Relaxed structures: P4/mmm FePt(001) on P-4m2 InGaP2(100) [zincblende (110)]

6 cells of FePt(001) on 2 of InGaP2(100), with [110] along [010]; the film is strained by +3.3% and −1.3% in the plane and −1.1% along its normal. The learned potential PET-MAD placed the film on the substrate, for up to three pairs of terminations. DFT then relaxed up to 6 Å on each side of the interface, with the rest of the substrate held and the rest of the film rigid, and the same atoms of each slab alone.

The interface (24 Fe, 12 Ga, 12 In, 24 P and 24 Pt atoms), relaxed in r2SCAN+rVV10:
96
Lattice="3.9847 0 0 0 11.4185 0 0 0 50.4" pbc="T T F"
P 1.987 3.951 6.9
P 1.987 9.66 6.9
In 3.978 5.305 7.466
In 3.978 11.014 7.466
P 0.001 1.534 9.039
Ga 1.994 2.845 9.01
P 0.001 7.243 9.039
Ga 1.994 8.554 9.01
P 1.992 4.134 11.039
P 1.992 9.843 11.039
In 0.001 5.697 11.072
In 0.001 11.406 11.072
P 0 1.548 13.04
Ga 1.992 2.855 13.04
P 0 7.257 13.04
Ga 1.992 8.564 13.04
In 0 0 15.033
P 1.992 4.161 15.033
In 0 5.709 15.033
P 1.992 9.87 15.033
P 0 1.548 17.025
Ga 1.992 2.855 17.025
P 0 7.257 17.025
Ga 1.992 8.564 17.025
In 0 0 19.017
P 1.992 4.161 19.017
In 0 5.709 19.017
P 1.992 9.87 19.017
P 0 1.548 21.01
Ga 1.992 2.855 21.01
P 0 7.257 21.01
Ga 1.992 8.564 21.01
In 0 0 23.002
P 1.992 4.161 23.002
In 0 5.709 23.002
P 1.992 9.87 23.002
P 3.958 1.548 25.019
Ga 1.976 2.846 24.973
P 0.027 7.257 25.018
Ga 2.01 8.555 24.973
P 2.053 4.161 26.928
P 1.933 9.869 26.927
In 3.951 0.052 27.059
In 0.035 5.762 27.059
Ga 2.641 3.25 29.028
Ga 1.345 8.96 29.028
P 0.834 1.16 29.248
P 3.151 6.869 29.248
Fe 2.899 1.187 30.672
Fe 0.798 3.1 30.698
Fe 2.969 5.033 30.739
Fe 1.086 6.897 30.672
Fe 3.188 8.81 30.698
Fe 1.016 10.742 30.739
Pt 2.936 3.105 32.512
Pt 0.982 5.013 32.476
Pt 1.05 8.815 32.512
Pt 3.003 10.722 32.477
Pt 0.972 1.208 32.568
Pt 3.014 6.917 32.568
Fe 2.972 1.197 34.362
Fe 0.968 3.13 34.362
Fe 2.982 5.002 34.363
Fe 1.013 6.906 34.362
Fe 3.017 8.839 34.363
Fe 1.004 10.711 34.363
Pt 0.997 1.206 36.203
Pt 2.989 3.11 36.203
Pt 0.997 5.013 36.203
Pt 2.989 6.916 36.203
Pt 0.997 8.819 36.203
Pt 2.989 10.722 36.203
Fe 2.989 1.206 38.038
Fe 0.997 3.11 38.038
Fe 2.989 5.013 38.038
Fe 0.997 6.916 38.038
Fe 2.989 8.819 38.038
Fe 0.997 10.722 38.038
Pt 0.997 1.206 39.872
Pt 2.989 3.11 39.872
Pt 0.997 5.013 39.872
Pt 2.989 6.916 39.872
Pt 0.997 8.819 39.872
Pt 2.989 10.722 39.872
Fe 2.989 1.206 41.706
Fe 0.997 3.11 41.706
Fe 2.989 5.013 41.706
Fe 0.997 6.916 41.706
Fe 2.989 8.819 41.706
Fe 0.997 10.722 41.706
Pt 0.997 1.206 43.54
Pt 2.989 3.11 43.54
Pt 0.997 5.013 43.54
Pt 2.989 6.916 43.54
Pt 0.997 8.819 43.54
Pt 2.989 10.722 43.54

The strained slab of P4/mmm FePt(001) alone (24 Fe and 24 Pt atoms), relaxed in r2SCAN+rVV10:
48
Lattice="3.9847 0 0 0 11.4185 0 0 0 25.92" pbc="T T F"
Fe 2.99 1.228 6.564
Fe 0.998 3.131 6.564
Fe 2.99 5.034 6.564
Fe 0.998 6.937 6.564
Fe 2.99 8.84 6.564
Fe 0.998 10.743 6.564
Pt 0.998 1.228 8.357
Pt 2.99 3.131 8.357
Pt 0.998 5.034 8.357
Pt 2.99 6.937 8.357
Pt 0.998 8.84 8.357
Pt 2.99 10.743 8.357
Fe 2.99 1.228 10.207
Fe 0.998 3.131 10.207
Fe 2.99 5.034 10.207
Fe 0.998 6.937 10.207
Fe 2.99 8.84 10.207
Fe 0.998 10.743 10.207
Pt 0.998 1.228 12.043
Pt 2.99 3.131 12.043
Pt 0.998 5.034 12.043
Pt 2.99 6.937 12.043
Pt 0.998 8.84 12.043
Pt 2.99 10.743 12.043
Fe 2.99 1.228 13.877
Fe 0.998 3.131 13.877
Fe 2.99 5.034 13.877
Fe 0.998 6.937 13.877
Fe 2.99 8.84 13.877
Fe 0.998 10.743 13.877
Pt 0.998 1.228 15.711
Pt 2.99 3.131 15.711
Pt 0.998 5.034 15.711
Pt 2.99 6.937 15.711
Pt 0.998 8.84 15.711
Pt 2.99 10.743 15.711
Fe 2.99 1.228 17.545
Fe 0.998 3.131 17.545
Fe 2.99 5.034 17.545
Fe 0.998 6.937 17.545
Fe 2.99 8.84 17.545
Fe 0.998 10.743 17.545
Pt 0.998 1.228 19.38
Pt 2.99 3.131 19.38
Pt 0.998 5.034 19.38
Pt 2.99 6.937 19.38
Pt 0.998 8.84 19.38
Pt 2.99 10.743 19.38

The interface (24 Fe, 12 Ga, 12 In, 24 P and 24 Pt atoms), relaxed in r2SCAN+rVV10:
96
Lattice="3.9847 0 0 0 11.4185 0 0 0 50.4" pbc="T T F"
P 3.98 1.449 6.776
P 3.98 7.159 6.776
Ga 1.989 2.497 7.47
Ga 1.989 8.206 7.47
In 0.002 0.016 8.913
In 0.002 5.725 8.913
P 1.992 4.179 9.088
P 1.992 9.888 9.088
P 0.002 1.523 10.997
P 0.002 7.232 10.997
Ga 1.995 2.837 11.061
Ga 1.995 8.547 11.061
In 0 0 13.019
P 1.992 4.161 13.019
In 0 5.709 13.019
P 1.992 9.87 13.019
P 0 1.548 15.012
Ga 1.992 2.855 15.012
P 0 7.257 15.012
Ga 1.992 8.564 15.012
In 0 0 17.004
P 1.992 4.161 17.004
In 0 5.709 17.004
P 1.992 9.87 17.004
P 0 1.548 18.996
Ga 1.992 2.855 18.996
P 0 7.257 18.996
Ga 1.992 8.564 18.996
In 0 0 20.989
P 1.992 4.161 20.989
In 0 5.709 20.989
P 1.992 9.87 20.989
P 0 1.548 22.981
Ga 1.992 2.855 22.981
P 0 7.257 22.981
Ga 1.992 8.564 22.981
P 2.021 4.159 24.989
In 0.033 5.703 24.967
P 1.963 9.869 24.989
In 3.951 11.413 24.967
P 3.882 1.546 26.946
P 0.101 7.255 26.945
Ga 1.845 2.904 27.015
Ga 2.139 8.614 27.014
In 0.682 0.301 28.989
In 3.301 6.01 28.989
P 1.371 3.813 29.239
P 2.611 9.522 29.239
Fe 3.23 3.833 30.755
Fe 0.752 9.542 30.754
Fe 1.111 2.1 30.883
Fe 1.162 5.697 30.861
Fe 2.871 7.809 30.883
Fe 2.821 11.406 30.861
Pt 0.956 0.053 32.613
Pt 3.014 1.959 32.597
Pt 3.027 5.762 32.613
Pt 0.969 7.668 32.597
Pt 1.033 3.868 32.77
Pt 2.949 9.577 32.77
Fe 2.965 0.115 34.496
Fe 1.008 1.916 34.495
Fe 3.018 3.86 34.499
Fe 1.018 5.824 34.496
Fe 2.974 7.626 34.495
Fe 0.964 9.569 34.499
Pt 0.995 0.062 36.336
Pt 2.987 1.965 36.336
Pt 0.995 3.868 36.336
Pt 2.987 5.771 36.336
Pt 0.995 7.674 36.336
Pt 2.987 9.577 36.336
Fe 2.987 0.062 38.17
Fe 0.995 1.965 38.17
Fe 2.987 3.868 38.17
Fe 0.995 5.771 38.17
Fe 2.987 7.674 38.17
Fe 0.995 9.577 38.17
Pt 0.995 0.062 40.005
Pt 2.987 1.965 40.005
Pt 0.995 3.868 40.005
Pt 2.987 5.771 40.005
Pt 0.995 7.674 40.005
Pt 2.987 9.577 40.005
Fe 2.987 0.062 41.839
Fe 0.995 1.965 41.839
Fe 2.987 3.868 41.839
Fe 0.995 5.771 41.839
Fe 2.987 7.674 41.839
Fe 0.995 9.577 41.839
Pt 0.995 0.062 43.673
Pt 2.987 1.965 43.673
Pt 0.995 3.868 43.673
Pt 2.987 5.771 43.673
Pt 0.995 7.674 43.673
Pt 2.987 9.577 43.673
